Relaxed point defects in Ti5Ga3 (P63/mcm)

Each is one defect in a periodic cell, named by the atoms that it adds and removes. Nearby atoms may have rearranged, and its site needn't be the most stable one. Unless it was free, the lattice is the bulk crystal's, which may come from another functional.

One interstitial He atom (Ga6HeTi10, net moment 2.1 μB), relaxed in r2SCAN with the lattice free:
17
Lattice="0.0001 0.0002 -5.3494 -3.8159 -6.6092 -0.0003 -3.8159 6.6092 0.0001" pbc="T T T"
He -0.153 -0.03 -4.813
Ga -2.494 -4.084 -4.12
Ga -3.104 -0.03 -4.12
Ga -2.494 4.023 -4.119
Ti -1.141 -1.74 -3.933
Ti -5.81 -0.03 -3.933
Ti -1.141 1.68 -3.933
Ti -3.969 -2.233 -2.722
Ti -3.969 2.173 -2.722
Ti -2.965 -4.901 -1.525
Ti -2.162 -0.03 -1.525
Ti -2.965 4.84 -1.525
Ga -1.614 -2.56 -1.321
Ga -4.865 -0.03 -1.321
Ga -1.614 2.499 -1.321
Ti -3.969 -2.233 -0.048
Ti -3.969 2.173 -0.047
